Relaxed structures: I4/mmm In(101) on I4/mcm Ta5Si3(101)

12 cells of In(101) on 2 of Ta5Si3(101), with [010] along [010]; the film is strained by +0.1% and −3.2% in the plane and +2.7% along its normal. The learned potential PET-MAD placed the film on the substrate, for up to three pairs of terminations. DFT then relaxed up to 6 Å on each side of the interface, with the rest of the substrate held and the rest of the film rigid, and the same atoms of each slab alone.

The interface (In60Si36Ta60), relaxed in r2SCAN+rVV10:
156
Lattice="-6.6064 7.4201 0 -8.334 -7.4201 0 0 0 38.4" pbc="T T F"
Si -11.831 0.615 6.537
Si -4.361 0.615 6.537
Ta -7.803 -6.829 6.65
Ta -6.939 0.591 6.65
Si -11.114 -3.287 6.692
Si -10.25 4.133 6.692
Ta -9.776 -1.012 6.781
Ta -2.306 -1.012 6.781
Si -7.393 -2.093 7.047
Si -6.529 5.327 7.047
Ta -6.075 -4.385 7.054
Ta -5.211 3.035 7.054
Ta -9.63 1.692 7.53
Ta -2.16 1.692 7.53
Ta -12.476 -1.502 8.079
Ta -5.005 -1.502 8.079
Si -8.184 -5.128 8.629
Si -7.32 2.292 8.629
Ta -9.519 -2.871 8.857
Ta -7.732 -0.253 8.927
Ta -8.655 4.549 8.857
Ta -6.868 7.168 8.927
Si -11.032 3.458 8.983
Si -3.562 3.458 8.983
Ta -12.426 1.206 9.177
Ta -4.955 1.206 9.177
Si -10.378 -0.43 9.377
Si -2.908 -0.43 9.377
Ta -6.818 -3.168 9.736
Ta -5.954 4.252 9.736
Ta -9.534 1.86 10.449
Ta -2.063 1.86 10.449
Si -13.464 -0.889 10.826
Si -5.994 -0.889 10.826
Ta -11.395 -2.489 11.094
Ta -3.925 -2.489 11.094
Si -5.306 -4.72 11.239
Ta -8.597 -1.02 11.219
Si -4.443 2.7 11.239
Ta -7.734 6.4 11.219
Ta -7.692 -5.849 11.357
Ta -6.828 1.571 11.357
Si -9.046 -3.603 11.604
Si -8.182 3.818 11.604
Ta -11.392 0.234 12.012
Ta -3.922 0.234 12.012
Ta -6.699 -3.039 12.691
Ta -5.835 4.381 12.691
Si -9.046 0.797 13.1
Si -1.576 0.797 13.1
Ta -10.4 3.043 13.346
Ta -2.93 3.043 13.346
Si -6.175 -5.497 13.482
Ta -9.478 -1.787 13.482
Ta -2.007 -1.787 13.482
Si -5.311 1.923 13.482
Ta -14.17 -0.313 13.618
Ta -6.699 -0.313 13.618
Si -12.086 -1.919 13.885
Si -4.61 -1.914 13.879
Ta -8.556 -4.679 14.273
Ta -7.69 2.742 14.254
Ta -11.266 0.372 14.946
Ta -3.783 0.385 14.935
Si -7.751 -2.428 15.395
Si -6.879 4.998 15.378
Ta -5.62 -4.014 15.563
Ta -4.743 3.416 15.575
Si -7.061 -6.226 15.737
Si -6.178 1.194 15.719
Ta -10.358 -2.586 15.809
Ta -1.076 0.045 15.842
Ta -8.532 0.053 15.845
Ta -9.492 4.841 15.807
Si -9.912 2.29 16.165
Si -2.448 2.275 16.225
Ta -5.649 -1.249 16.441
Ta -13.138 -1.244 16.481
Ta -8.428 -4.526 17.226
Ta -7.543 2.91 17.165
Si -10.774 -0.718 17.505
Si -3.287 -0.688 17.488
Ta -12.141 1.559 17.799
Ta -4.652 1.569 17.792
Si -7.943 -6.938 18.046
Si -7.012 0.531 18.041
Si -6.294 -3.328 18.127
Ta -8.36 -1.696 18.123
Si -5.46 4.115 18.139
Ta -7.551 5.693 18.125
Ta -11.235 -3.353 18.211
Ta -10.331 4.022 18.221
Ta -9.434 1.164 18.645
Ta -2.002 1.153 18.8
Ta -5.421 -1.101 19.189
Ta -12.877 -1.036 19.288
In -9.185 -3.872 20.133
In -7.957 3.206 20.104
In -10.235 -1.153 20.442
In -2.929 -1.569 20.503
In -7.09 -5.914 20.574
In -10.972 2.579 20.732
In -4.127 3.761 20.827
In -7.627 0.176 20.879
In -4.551 0.971 20.96
In -6.687 -2.816 21.143
In -6.699 5.727 21.062
In -1.496 1.115 21.818
In -12.405 -0.701 22.499
In -7.744 3.27 23.217
In -9.778 -3.531 23.413
In -3.545 -2.074 23.528
In -9.42 -0.528 23.61
In -6.469 0.556 23.72
In -10.818 2.234 23.679
In -4.665 3.923 23.831
In -7.397 -5.792 23.869
In -3.475 1.035 23.937
In -6.633 -2.683 24.04
In -7.097 6.235 23.958
In -8.191 -4.059 26.557
In -5.006 -3.44 26.557
In -10.393 -1.585 26.557
In -7.208 -0.967 26.557
In -4.024 -0.349 26.557
In -0.839 0.27 26.557
In -12.595 0.888 26.557
In -9.41 1.506 26.557
In -6.226 2.125 26.557
In -3.041 2.743 26.557
In -8.428 4.598 26.557
In -5.243 5.216 26.557
In -9.554 -5.285 29.256
In -6.37 -4.667 29.256
In -11.756 -2.812 29.256
In -8.572 -2.193 29.256
In -5.387 -1.575 29.256
In -2.203 -0.957 29.256
In -13.958 -0.338 29.256
In -10.774 0.28 29.256
In -7.589 0.898 29.256
In -4.405 1.517 29.256
In -9.791 3.372 29.256
In -6.607 3.99 29.256
In -7.764 -5.905 32
In -9.966 -3.431 32
In -6.782 -2.813 32
In -3.597 -2.195 32
In -12.168 -0.958 32
In -8.984 -0.34 32
In -5.799 0.279 32
In -2.615 0.897 32
In -11.186 2.134 32
In -8.001 2.752 32
In -4.817 3.37 32
In -7.019 5.844 32

The strained slab of I4/mmm In(101) alone (In60), relaxed in r2SCAN+rVV10:
60
Lattice="-6.6064 7.4201 0 -8.334 -7.4201 0 0 0 24" pbc="T T F"
In -9.503 -5.088 6.524
In -6.318 -4.469 6.524
In -11.705 -2.614 6.524
In -8.52 -1.996 6.524
In -5.336 -1.377 6.524
In -2.151 -0.759 6.524
In -13.907 -0.141 6.524
In -10.723 0.478 6.524
In -7.538 1.096 6.524
In -4.353 1.714 6.524
In -9.74 3.569 6.524
In -6.556 4.188 6.524
In -7.653 -5.656 9.305
In -9.855 -3.183 9.305
In -6.671 -2.564 9.305
In -3.486 -1.946 9.305
In -12.057 -0.709 9.305
In -8.873 -0.091 9.305
In -5.688 0.527 9.305
In -2.504 1.146 9.305
In -11.075 2.382 9.305
In -7.89 3.001 9.305
In -4.706 3.619 9.305
In -6.908 6.092 9.305
In -8.099 -3.831 11.993
In -4.914 -3.213 11.993
In -10.301 -1.358 11.993
In -7.116 -0.739 11.993
In -3.932 -0.121 11.993
In -0.747 0.497 11.993
In -12.503 1.116 11.993
In -9.319 1.734 11.993
In -6.134 2.352 11.993
In -2.949 2.971 11.993
In -8.336 4.826 11.993
In -5.152 5.444 11.993
In -9.462 -5.057 14.693
In -6.278 -4.439 14.693
In -11.664 -2.584 14.693
In -8.48 -1.965 14.693
In -5.295 -1.347 14.693
In -2.111 -0.729 14.693
In -13.867 -0.11 14.693
In -10.682 0.508 14.693
In -7.497 1.126 14.693
In -4.313 1.745 14.693
In -9.7 3.6 14.693
In -6.515 4.218 14.693
In -7.672 -5.677 17.436
In -9.874 -3.204 17.436
In -6.69 -2.585 17.436
In -3.505 -1.967 17.436
In -12.076 -0.73 17.436
In -8.892 -0.112 17.436
In -5.707 0.506 17.436
In -2.523 1.125 17.436
In -11.094 2.361 17.436
In -7.909 2.98 17.436
In -4.725 3.598 17.436
In -6.927 6.071 17.436

The interface (In60Si36Ta60), relaxed in r2SCAN+rVV10:
156
Lattice="-6.6064 7.4201 0 -8.334 -7.4201 0 0 0 38.4" pbc="T T F"
Ta -8.745 -3.987 6.585
Ta -7.881 3.433 6.585
Si -11.171 -3.259 6.844
Si -3.7 -3.259 6.844
Si -11.826 0.545 6.809
Si -4.356 0.545 6.809
Ta -7.811 -6.697 6.867
Ta -6.947 0.723 6.867
Si -7.214 -2.003 7.14
Ta -9.685 -1.087 7.055
Ta -2.214 -1.087 7.055
Si -6.35 5.417 7.14
Ta -6.053 -4.403 7.335
Ta -5.189 3.018 7.335
Ta -9.709 1.71 7.827
Ta -2.239 1.71 7.827
Ta -12.427 -1.539 8.385
Ta -4.957 -1.539 8.385
Si -8.2 -5.155 8.934
Si -7.336 2.266 8.934
Ta -9.553 -2.902 9.117
Ta -8.69 4.518 9.117
Ta -7.738 -0.287 9.163
Ta -6.874 7.133 9.163
Si -11.041 3.437 9.285
Si -3.571 3.437 9.285
Ta -12.441 1.174 9.46
Ta -4.97 1.174 9.46
Si -10.361 -0.424 9.664
Si -2.891 -0.424 9.664
Ta -6.822 -3.177 10.029
Ta -5.958 4.243 10.029
Ta -9.532 1.86 10.754
Ta -2.062 1.86 10.754
Si -13.473 -0.894 11.096
Si -6.003 -0.894 11.096
Ta -11.392 -2.493 11.37
Ta -3.922 -2.493 11.37
Si -5.311 -4.728 11.507
Ta -8.614 -1.018 11.507
Ta -1.144 -1.018 11.507
Si -4.447 2.692 11.507
Ta -7.692 -5.849 11.643
Ta -6.828 1.571 11.643
Si -9.046 -3.603 11.889
Si -8.182 3.818 11.889
Ta -11.392 0.234 12.297
Ta -3.922 0.234 12.297
Ta -6.699 -3.039 12.977
Ta -5.835 4.381 12.977
Si -9.046 0.797 13.385
Si -1.576 0.797 13.385
Ta -10.4 3.043 13.632
Ta -2.93 3.043 13.632
Si -6.186 -5.499 13.755
Ta -9.484 -1.802 13.797
Si -5.325 1.924 13.755
Ta -8.62 5.618 13.798
Ta -14.153 -0.321 13.894
Ta -6.684 -0.319 13.893
Si -12.084 -1.923 14.181
Si -4.616 -1.924 14.18
Ta -8.553 -4.678 14.552
Ta -7.694 2.744 14.556
Ta -11.263 0.377 15.206
Ta -3.795 0.38 15.195
Si -7.722 -2.415 15.659
Si -6.862 5.005 15.668
Ta -5.61 -4.017 15.845
Ta -4.747 3.405 15.848
Si -7.048 -6.233 16.013
Si -6.191 1.189 16.013
Ta -10.357 -2.583 16.126
Ta -8.546 0.049 16.133
Ta -1.075 0.051 16.122
Ta -9.496 4.835 16.125
Si -9.908 2.281 16.464
Si -2.444 2.283 16.47
Ta -5.632 -1.253 16.808
Ta -13.095 -1.248 16.807
Ta -8.419 -4.56 17.505
Ta -7.557 2.86 17.524
Si -10.736 -0.612 17.702
Si -3.262 -0.595 17.663
Ta -12.107 1.59 18.094
Ta -4.649 1.605 18.091
Si -6.342 -3.299 18.309
Si -14.42 0.398 18.307
Si -6.952 0.384 18.308
Si -5.483 4.138 18.315
Ta -8.474 -1.721 18.368
Ta -7.621 5.729 18.376
Ta -11.249 -3.422 18.51
Ta -10.389 3.981 18.509
Ta -1.85 1.19 18.948
Ta -9.318 1.207 18.959
In -3.54 -0.784 20.4
In -9.141 -3.695 20.493
In -10.781 -0.933 20.484
In -6.44 1.896 20.568
In -8.396 3.897 20.618
In -7.227 -5.774 20.697
In -5.835 -2.449 20.849
In -4.968 5.122 20.823
In -11.02 2.287 21.029
In -3.598 2.342 20.954
In -7.959 -0.492 21.098
In -0.711 -0.536 21.25
In -8.763 -3.696 23.487
In -4.574 -0.022 23.486
In -8.997 5.005 23.5
In -10.87 -1.235 23.596
In -6.886 2.591 23.628
In -13.155 1.157 23.744
In -5.569 -3.177 23.782
In -9.956 1.835 23.821
In -3.684 3.164 23.752
In -5.786 5.592 23.824
In -7.693 -0.629 23.942
In -1.488 0.71 23.901
In -10.238 -5.004 26.5
In -7.054 -4.386 26.5
In -12.441 -2.531 26.5
In -9.256 -1.913 26.5
In -6.071 -1.294 26.5
In -2.887 -0.676 26.5
In -14.643 -0.058 26.5
In -11.458 0.561 26.5
In -8.274 1.179 26.5
In -5.089 1.797 26.5
In -10.476 3.652 26.5
In -7.291 4.271 26.5
In -8.417 -5.612 29.2
In -10.619 -3.139 29.2
In -7.435 -2.52 29.2
In -4.25 -1.902 29.2
In -12.822 -0.665 29.2
In -9.637 -0.047 29.2
In -6.452 0.571 29.2
In -3.268 1.19 29.2
In -11.839 2.426 29.2
In -8.655 3.045 29.2
In -5.47 3.663 29.2
In -7.672 6.136 29.2
In -8.829 -3.759 31.944
In -5.645 -3.14 31.944
In -11.031 -1.285 31.944
In -7.847 -0.667 31.944
In -4.662 -0.049 31.944
In -1.478 0.57 31.944
In -13.234 1.188 31.944
In -10.049 1.806 31.944
In -6.864 2.425 31.944
In -3.68 3.043 31.944
In -9.066 4.898 31.944
In -5.882 5.516 31.944

The interface (In60Si36Ta60), relaxed in r2SCAN+rVV10:
156
Lattice="-6.6064 7.4201 0 -8.334 -7.4201 0 0 0 40.32" pbc="T T F"
Ta -12.715 -1.639 7.294
Ta -5.244 -1.639 7.294
Ta -8.675 -4.041 7.924
Ta -7.812 3.379 7.924
Si -11.774 0.624 8.074
Si -4.304 0.624 8.074
Si -11.097 -3.339 8.162
Si -10.233 4.081 8.162
Ta -7.747 -6.791 8.286
Ta -6.883 0.63 8.286
Ta -9.776 -1.066 8.429
Ta -2.305 -1.066 8.429
Ta -6.019 -4.32 8.697
Ta -5.155 3.1 8.697
Si -7.349 -2.011 8.769
Si -6.486 5.409 8.769
Ta -9.675 1.712 9.238
Ta -2.204 1.712 9.238
Ta -12.419 -1.546 9.916
Ta -4.949 -1.546 9.916
Si -8.178 -5.134 10.319
Si -7.314 2.286 10.319
Ta -9.559 -2.883 10.52
Ta -8.695 4.537 10.52
Ta -7.731 -0.252 10.627
Ta -6.867 7.168 10.627
Si -11.04 3.429 10.69
Si -3.57 3.429 10.69
Ta -12.437 1.197 10.854
Ta -4.967 1.197 10.854
Si -10.341 -0.391 11.072
Si -2.871 -0.391 11.072
Ta -6.833 -3.173 11.475
Ta -5.969 4.247 11.475
Ta -9.526 1.877 12.173
Ta -2.056 1.877 12.173
Si -13.467 -0.888 12.545
Si -5.997 -0.888 12.545
Ta -11.392 -2.493 12.792
Ta -3.922 -2.493 12.792
Si -5.311 -4.728 12.928
Ta -8.614 -1.018 12.928
Ta -1.144 -1.018 12.928
Si -4.447 2.692 12.928
Ta -7.692 -5.849 13.064
Ta -6.828 1.571 13.064
Si -9.046 -3.603 13.31
Si -8.182 3.818 13.31
Ta -11.392 0.234 13.719
Ta -3.922 0.234 13.719
Ta -6.699 -3.039 14.398
Ta -5.835 4.381 14.398
Si -9.046 0.797 14.806
Si -1.576 0.797 14.806
Ta -10.395 3.049 15.051
Ta -2.93 3.047 15.054
Ta -9.478 -1.8 15.223
Si -12.784 1.913 15.173
Si -5.315 1.915 15.184
Ta -8.61 5.617 15.234
Ta -14.162 -0.328 15.305
Ta -6.69 -0.323 15.319
Si -12.092 -1.931 15.603
Si -4.615 -1.927 15.607
Ta -8.55 -4.668 15.956
Ta -7.685 2.755 15.975
Ta -11.255 0.357 16.643
Ta -3.79 0.364 16.661
Si -7.728 -2.427 17.104
Si -6.871 4.987 17.129
Ta -5.628 -4.039 17.274
Ta -4.766 3.398 17.293
Si -7.055 -6.266 17.403
Si -6.186 1.163 17.436
Ta -10.367 -2.583 17.539
Ta -1.083 0.031 17.545
Ta -9.509 4.832 17.549
Ta -8.53 0.041 17.552
Si -9.898 2.276 17.777
Si -2.435 2.293 17.804
Ta -13.103 -1.278 18.226
Ta -5.624 -1.278 18.224
Ta -8.426 -4.556 18.824
Ta -7.588 2.838 18.866
Si -10.75 -0.621 19.137
Si -3.331 -0.683 19.231
Ta -12.18 1.591 19.497
Ta -4.704 1.605 19.52
Si -7.922 -6.957 19.659
Si -6.343 -3.276 19.736
Si -5.506 4.132 19.739
Ta -8.47 -1.747 19.812
Si -6.957 0.377 19.778
Ta -11.206 -3.413 19.906
Ta -10.368 3.858 19.893
Ta -7.608 5.701 19.857
In -2.033 1.195 20.734
In -9.43 1.141 20.756
In -12.892 -0.82 21.378
In -8.535 -4.127 21.793
In -7.741 3.483 21.826
In -3.522 -1.877 22.234
In -10.26 -1.581 22.238
In -5.294 -4.648 22.276
In -5.127 0.571 22.315
In -4.174 3.302 22.338
In -7.114 -1.466 22.401
In -7.238 6.562 22.686
In -9.357 2.438 24.231
In -9.167 -5.752 24.269
In -6.246 3.238 24.606
In -10.343 -0.354 24.897
In -8.313 -2.839 24.988
In -5.164 -2.538 24.982
In -13.567 -1.158 24.975
In -7.033 0.263 24.983
In -3.734 0.705 25.028
In -12.756 1.832 25.012
In -11.379 -3.572 25.071
In -8.655 5.367 25.138
In -9.781 -4.538 27.72
In -6.596 -3.919 27.72
In -11.983 -2.064 27.72
In -8.798 -1.446 27.72
In -5.614 -0.828 27.72
In -2.429 -0.209 27.72
In -14.185 0.409 27.72
In -11 1.027 27.72
In -7.816 1.646 27.72
In -4.631 2.264 27.72
In -10.018 4.119 27.72
In -6.833 4.737 27.72
In -7.959 -5.146 30.42
In -10.162 -2.672 30.42
In -6.977 -2.054 30.42
In -3.792 -1.435 30.42
In -12.364 -0.199 30.42
In -9.179 0.42 30.42
In -5.995 1.038 30.42
In -2.81 1.656 30.42
In -11.381 2.893 30.42
In -8.197 3.511 30.42
In -5.012 4.13 30.42
In -7.214 6.603 30.42
In -8.371 -3.292 33.163
In -5.187 -2.674 33.163
In -10.574 -0.819 33.163
In -7.389 -0.2 33.163
In -4.204 0.418 33.163
In -1.02 1.036 33.163
In -12.776 1.655 33.163
In -9.591 2.273 33.163
In -6.407 2.891 33.163
In -3.222 3.51 33.163
In -8.609 5.365 33.163
In -5.424 5.983 33.163
